Relaxed crystal structures

MgPdV2O6 (P-1), relaxed in r2SCAN+U:
{"group": "P-1", "cell": {"a": 4.969, "b": 5.069, "c": 5.364, "alpha": 101.34, "beta": 99.16, "gamma": 116.28}, "sites": [["Mg", "1a", 0, 0, 0], ["Pd", "1b", 0, 0, 0.5], ["V", "2i", 0.3381, 0.666, 0.9743], ["O", "2i", 0.0638, 0.7239, 0.1985], ["O", "2i", 0.2838, 0.9448, 0.7915], ["O", "2i", 0.4235, 0.4153, 0.1926]]}

MgPdV2O6 (Amm2), relaxed in r2SCAN+U:
{"group": "Amm2", "cell": {"a": 5.337, "b": 5.392, "c": 10.267}, "sites": [["V", "2a", 0, 0, 0.066], ["O", "2a", 0, 0, 0.2257], ["Mg", "2a", 0, 0, 0.4165], ["V", "2b", 0.5, 0, 0.9204], ["O", "2b", 0.5, 0, 0.7652], ["Pd", "2b", 0.5, 0, 0.5168], ["O", "8f", 0.2412, 0.2319, -0.0112]]}

MgPdV2O6 (C2/m), relaxed in r2SCAN+U:
{"group": "C2/m", "cell": {"a": 9.788, "b": 3.198, "c": 33.137, "beta": 94.67}, "sites": [["Mg", "4i", 0.8899, 0, 0.1034], ["Mg", "4i", 0.6695, 0, 0.3098], ["V", "4i", 0.1579, 0, 0.0366], ["V", "4i", 0.622, 0, 0.1702], ["V", "4i", -0.0633, 0, 0.2431], ["V", "4i", 0.4032, 0, 0.3759], ["O", "4i", 0.7698, 0, 0.1509], ["O", "4i", 0.0102, 0, 0.0559], ["O", "4i", 0.5026, 0, 0.1308], ["O", "4i", 0.2774, 0, 0.076], ["O", "4i", 0.1192, 0, 0.1952], ["O", "4i", 0.6605, 0, 0.0116], ["O", "4i", 0.7844, -0.5, 0.3362], ["O", "4i", 0.7878, 0, 0.2618], ["O", "4i", 0.554, 0, 0.3586], ["O", "4i", 0.0547, 0, 0.283], ["O", "4i", -0.1197, 0, 0.4006], ["O", "4i", 0.4403, 0, 0.2182], ["Pd", "4i", 0.4454, -0.5, 0.4633], ["Pd", "4i", 0.1648, -0.5, 0.4794]]}

MgPdV2O6 (P1), relaxed in r2SCAN+U:
{"group": "P1", "cell": {"a": 4.979, "b": 6.985, "c": 28.756, "alpha": 91.67, "beta": 91.68, "gamma": 110.55}, "sites": [["Mg", "1a", 0, 0, 0], ["Mg", "1a", 0, 0.5001, 0], ["Mg", "1a", 0.1176, 0.9473, 0.3647], ["Mg", "1a", 0.1235, 0.461, 0.3639], ["Mg", "1a", 0.3985, 0.3238, 0.7844], ["Mg", "1a", 0.3983, 0.8239, 0.7843], ["Mg", "1a", 0.7983, 0.6487, 0.5684], ["Mg", "1a", 0.7988, 0.1473, 0.5687], ["Pd", "1a", 0.3041, 0.2336, 0.292], ["Pd", "1a", 0.3057, 0.7352, 0.2917], ["Pd", "1a", 0.4983, 0.0462, 0.223], ["Pd", "1a", 0.5003, 0.5426, 0.2238], ["Pd", "1a", 0.7137, 0.5844, 0.3088], ["Pd", "1a", 0.7153, 0.0852, 0.3073], ["Pd", "1a", 0.9627, 0.3886, 0.2502], ["Pd", "1a", 0.9634, 0.8856, 0.2498], ["V", "1a", 0.0131, 0.0226, 0.1383], ["V", "1a", 0.0165, 0.5236, 0.1381], ["V", "1a", 0.2039, 0.4903, 0.494], ["V", "1a", 0.2064, 0.9909, 0.4948], ["V", "1a", 0.3944, 0.8056, 0.6424], ["V", "1a", 0.3956, 0.3062, 0.6422], ["V", "1a", 0.4095, 0.3436, 0.9254], ["V", "1a", 0.4093, 0.8435, 0.9254], ["V", "1a", 0.5965, 0.1576, 0.073], ["V", "1a", 0.5962, 0.6573, 0.0731], ["V", "1a", 0.7385, 0.6176, 0.4372], ["V", "1a", 0.7598, 0.1222, 0.433], ["V", "1a", 0.8085, 0.1674, 0.7095], ["V", "1a", 0.8084, 0.6674, 0.7095], ["V", "1a", 0.9955, 0.482, 0.8582], ["V", "1a", 0.9953, 0.9819, 0.8582], ["O", "1a", 0.0425, 0.9569, 0.5451], ["O", "1a", 0.0437, 0.4556, 0.5446], ["O", "1a", 0.0452, 0.7164, 0.6281], ["O", "1a", 0.0459, 0.2172, 0.6283], ["O", "1a", 0.0504, 0.748, 0.8773], ["O", "1a", 0.0505, 0.248, 0.8773], ["O", "1a", 0.1387, 0.7228, 0.4772], ["O", "1a", 0.1579, 0.2262, 0.4775], ["O", "1a", 0.1578, 0.2564, 0.7237], ["O", "1a", 0.1583, 0.7566, 0.7235], ["O", "1a", 0.1663, 0.0186, 0.8082], ["O", "1a", 0.1663, 0.5188, 0.8082], ["O", "1a", 0.2401, 0.3073, 0.9752], ["O", "1a", 0.24, 0.8071, 0.9752], ["O", "1a", 0.2422, 0.5683, 0.0604], ["O", "1a", 0.2429, 0.0688, 0.0603], ["O", "1a", 0.3538, 0.0773, 0.9059], ["O", "1a", 0.3538, 0.5773, 0.9058], ["O", "1a", 0.3589, 0.0995, 0.1563], ["O", "1a", 0.3612, 0.5994, 0.156], ["O", "1a", 0.3948, 0.5298, 0.4183], ["O", "1a", 0.4136, 0.0332, 0.4163], ["O", "1a", 0.4501, 0.072, 0.6611], ["O", "1a", 0.4496, 0.5717, 0.6614], ["O", "1a", 0.5633, 0.0771, 0.5072], ["O", "1a", 0.5642, 0.8412, 0.5922], ["O", "1a", 0.5646, 0.3432, 0.592], ["O", "1a", 0.5667, 0.5869, 0.5058], ["O", "1a", 0.6377, 0.1307, 0.7592], ["O", "1a", 0.6384, 0.6307, 0.7592], ["O", "1a", 0.6451, 0.9222, 0.0918], ["O", "1a", 0.6465, 0.3929, 0.8437], ["O", "1a", 0.6456, 0.4222, 0.0917], ["O", "1a", 0.6464, 0.893, 0.8437], ["O", "1a", 0.7528, 0.4011, 0.6899], ["O", "1a", 0.7528, 0.9011, 0.69], ["O", "1a", 0.7594, 0.9327, 0.9391], ["O", "1a", 0.7595, 0.4328, 0.9392], ["O", "1a", 0.7611, 0.6929, 0.0226], ["O", "1a", 0.7617, 0.1928, 0.0226], ["O", "1a", 0.8413, 0.3862, 0.449], ["O", "1a", 0.8429, 0.9949, 0.1887], ["O", "1a", 0.848, 0.498, 0.1886], ["O", "1a", 0.8483, 0.904, 0.4472], ["O", "1a", 0.9197, 0.6546, 0.3795], ["O", "1a", 0.9242, 0.1591, 0.3786], ["O", "1a", 0.956, 0.2543, 0.119], ["O", "1a", 0.9569, 0.7549, 0.1188]]}

MgPdV2O6 (C2/m), relaxed in r2SCAN+U:
{"group": "C2/m", "cell": {"a": 9.372, "b": 3.398, "c": 60.977, "beta": 96.13}, "sites": [["Mg", "4i", 0.9028, 0, 0.0525], ["Mg", "4i", 0.7084, 0, 0.1576], ["Mg", "4i", 0.514, 0, 0.2627], ["Mg", "4i", 0.321, 0, 0.3678], ["V", "4i", 0.1639, 0, 0.017], ["V", "4i", 0.6417, 0, 0.0881], ["V", "4i", 0.9695, 0, 0.122], ["V", "4i", 0.4473, 0, 0.1931], ["V", "4i", 0.775, 0, 0.2271], ["V", "4i", 0.2529, 0, 0.2982], ["V", "4i", 0.5812, 0, 0.3322], ["V", "4i", 0.0611, 0, 0.4035], ["O", "4i", 0.8066, 0, 0.0809], ["O", "4i", 0.9991, 0, 0.0242], ["O", "4i", 0.5309, 0, 0.0647], ["O", "4i", 0.2748, 0, 0.0403], ["O", "4i", 0.1288, 0, 0.0987], ["O", "4i", 0.6769, 0, 0.0064], ["O", "4i", 0.6122, 0, 0.1859], ["O", "4i", 0.8047, 0, 0.1293], ["O", "4i", 0.3365, 0, 0.1698], ["O", "4i", 0.0804, 0, 0.1454], ["O", "4i", 0.9343, 0, 0.2037], ["O", "4i", 0.4825, 0, 0.1114], ["O", "4i", 0.4177, 0, 0.291], ["O", "4i", 0.6102, 0, 0.2343], ["O", "4i", 0.142, 0, 0.2748], ["O", "4i", 0.8859, 0, 0.2505], ["O", "4i", 0.7401, 0, 0.3088], ["O", "4i", 0.288, 0, 0.2165], ["O", "4i", 0.2225, 0, 0.3959], ["O", "4i", 0.4164, 0, 0.3395], ["O", "4i", 0.9441, 0, 0.3806], ["O", "4i", 0.6919, 0, 0.3556], ["O", "4i", 0.5376, 0, 0.4145], ["O", "4i", 0.0939, 0, 0.3216], ["Pd", "4i", 0.5211, 0, 0.4479], ["Pd", "4i", 0.2353, 0, 0.4606], ["Pd", "4i", 0.9322, 0, 0.4776], ["Pd", "4i", 0.6451, 0, 0.4914]]}

MgPdV2O6 (C2/m), relaxed in r2SCAN+U:
{"group": "C2/m", "cell": {"a": 9.82, "b": 3.231, "c": 30.914, "beta": 89.41}, "sites": [["Mg", "4i", 0.8606, 0, 0.1088], ["Mg", "4i", 0.5806, 0, 0.3249], ["V", "4i", 0.1493, 0, 0.0379], ["V", "4i", 0.5718, 0, 0.1796], ["V", "4i", 0.8673, 0, 0.2546], ["V", "4i", 0.294, 0, 0.3942], ["O", "4i", 0.7265, 0, 0.1598], ["O", "4i", 0.9949, 0, 0.0578], ["O", "4i", 0.4666, 0, 0.1372], ["O", "4i", 0.2549, 0, 0.0803], ["O", "4i", 0.0603, 0, 0.2055], ["O", "4i", 0.6598, 0, 0.0119], ["O", "4i", 0.4571, 0, 0.3799], ["O", "4i", 0.7106, 0, 0.2726], ["O", "4i", 0.1923, 0, 0.3504], ["O", "4i", 0.9687, 0, 0.2982], ["O", "4i", 0.7552, 0, 0.4188], ["O", "4i", 0.3806, 0, 0.2289], ["Pd", "4i", 0.5485, 0, 0.4534], ["Pd", "4i", 0.8499, 0, 0.4845]]}

MgPdV2O6 (C2/m), relaxed in r2SCAN+U:
{"group": "C2/m", "cell": {"a": 9.463, "b": 3.379, "c": 59.744, "beta": 97.44}, "sites": [["Mg", "4i", 0.9106, 0, 0.054], ["Mg", "4i", 0.7319, 0, 0.162], ["Mg", "4i", 0.5531, 0, 0.2699], ["Mg", "4i", 0.3738, 0, 0.3776], ["V", "4i", 0.1667, 0, 0.0176], ["V", "4i", 0.6546, 0, 0.0904], ["V", "4i", 0.988, 0, 0.1256], ["V", "4i", 0.4758, 0, 0.1984], ["V", "4i", 0.8092, 0, 0.2335], ["V", "4i", 0.2969, 0, 0.3063], ["V", "4i", 0.6285, 0, 0.3413], ["V", "4i", 0.1184, 0, 0.4136], ["O", "4i", 0.8157, 0, 0.0827], ["O", "4i", 0.0056, 0, 0.0253], ["O", "4i", 0.5392, 0, 0.0667], ["O", "4i", 0.2821, 0, 0.0413], ["O", "4i", 0.1448, 0, 0.1016], ["O", "4i", 0.6765, 0, 0.0064], ["O", "4i", 0.6369, 0, 0.1906], ["O", "4i", 0.8269, 0, 0.1333], ["O", "4i", 0.3605, 0, 0.1747], ["O", "4i", 0.1033, 0, 0.1493], ["O", "4i", 0.9661, 0, 0.2096], ["O", "4i", 0.4977, 0, 0.1144], ["O", "4i", 0.458, 0, 0.2986], ["O", "4i", 0.6481, 0, 0.2413], ["O", "4i", 0.1816, 0, 0.2826], ["O", "4i", 0.9246, 0, 0.2573], ["O", "4i", 0.7864, 0, 0.3175], ["O", "4i", 0.319, 0, 0.2223], ["O", "4i", 0.2841, 0, 0.4072], ["O", "4i", 0.4664, 0, 0.3487], ["O", "4i", 0.9998, 0, 0.3899], ["O", "4i", 0.7421, 0, 0.3653], ["O", "4i", 0.594, 0, 0.425], ["O", "4i", 0.1392, 0, 0.3302], ["Pd", "4i", 0.4035, 0, 0.4445], ["Pd", "4i", 0.7163, 0, 0.4607], ["Pd", "4i", 0.031, 0, 0.4764], ["Pd", "4i", 0.3444, 0, 0.4924]]}

MgPdV2O6 (P1), relaxed in r2SCAN+U:
{"group": "P1", "cell": {"a": 5.338, "b": 5.939, "c": 5.745, "alpha": 49.45, "beta": 54.93, "gamma": 55.83}, "sites": [["Mg", "1a", 0.358, 0.358, 0.358], ["Pd", "1a", 0.6993, 0.6183, 0.6404], ["V", "1a", 0.2117, 0.112, 0.1267], ["V", "1a", 0.8943, 0.8029, 0.8507], ["O", "1a", 0.6422, 0.8483, 0.2127], ["O", "1a", 0.2808, 0.499, 0.9616], ["O", "1a", 1.0725, 0.1022, 0.5403], ["O", "1a", 0.4579, 0.0834, 0.7728], ["O", "1a", 0.7994, 0.4144, 0.0498], ["O", "1a", 0.0902, 0.7392, 0.4254]]}

MgPdV2O6 (P1), relaxed in r2SCAN+U:
{"group": "P1", "cell": {"a": 5.131, "b": 5.904, "c": 6.022, "alpha": 47.73, "beta": 58.4, "gamma": 56.97}, "sites": [["Mg", "1a", 0.787, 0.787, 0.787], ["Pd", "1a", 0.2875, 0.3097, 0.2797], ["V", "1a", -0.0747, 0.0434, 0.0113], ["V", "1a", 0.4475, 0.5547, 0.4774], ["O", "1a", 0.0714, 0.3905, 0.7569], ["O", "1a", 0.7257, 0.0504, 0.3531], ["O", "1a", 0.3409, 0.7263, 0.0948], ["O", "1a", 0.855, 0.6095, 0.1917], ["O", "1a", 0.2429, 0.8719, 0.5173], ["O", "1a", 0.6786, 0.1922, 0.7745]]}

MgPdV2O6 (P-1), relaxed in r2SCAN+U:
{"group": "P-1", "cell": {"a": 5.344, "b": 6.535, "c": 7.202, "alpha": 87.78, "beta": 76.25, "gamma": 81.21}, "sites": [["Mg", "2i", 0.2462, 0.409, 0.0914], ["Pd", "2i", 0.2705, 0.7738, 0.7354], ["V", "2i", 0.253, 0.3129, 0.6028], ["V", "2i", 0.2781, 0.8922, 0.2264], ["O", "2i", 0.037, 0.8077, 0.4018], ["O", "2i", 0.1386, 0.4726, 0.8075], ["O", "2i", 0.1459, 0.1143, 0.1338], ["O", "2i", 0.3456, 0.3857, 0.3669], ["O", "2i", 0.381, 0.6967, 0.0622], ["O", "2i", 0.4452, 0.0731, 0.6893]]}

MgPdV2O6 (C2/m), relaxed in r2SCAN+U:
{"group": "C2/m", "cell": {"a": 10.324, "b": 3.16, "c": 8.868, "beta": 108.28}, "sites": [["Mg", "2a", 0, 0, 0], ["Pd", "2d", 0.5, 0, 0.5], ["V", "4i", 0.7777, 0, 0.2502], ["O", "4i", 0.8711, 0, 0.1335], ["O", "4i", 0.6117, 0, 0.1374], ["O", "4i", 0.3035, 0, 0.3578]]}

MgPdV2O6 (P1), relaxed in r2SCAN:
{"group": "P1", "cell": {"a": 5.354, "b": 5.911, "c": 5.753, "alpha": 49.46, "beta": 54.61, "gamma": 55.48}, "sites": [["Mg", "1a", 0.358, 0.358, 0.358], ["Pd", "1a", 0.6983, 0.6235, 0.639], ["V", "1a", 0.2071, 0.1149, 0.1282], ["V", "1a", 0.8919, 0.8061, 0.8547], ["O", "1a", 0.6405, 0.8578, 0.2104], ["O", "1a", 0.2764, 0.5043, 0.9627], ["O", "1a", 0.0649, 0.1087, 0.5442], ["O", "1a", 0.4541, 0.0863, 0.7737], ["O", "1a", 0.7992, 0.4157, 0.0528], ["O", "1a", 0.0914, 0.7443, 0.4245]]}

MgPdV2O6 (C2/c), relaxed in r2SCAN+U:
{"group": "C2/c", "cell": {"a": 11.123, "b": 7.882, "c": 5.721, "beta": 116.56}, "sites": [["Mg", "4e", 0, 0.0934, 0.25], ["Pd", "4e", 0, 0.494, 0.25], ["V", "8f", 0.2263, 0.1989, 0.7365], ["O", "8f", 0.1307, 0.0215, 0.6423], ["O", "8f", 0.1352, 0.3027, 0.3829], ["O", "8f", 0.1472, 0.3311, 0.9052]]}
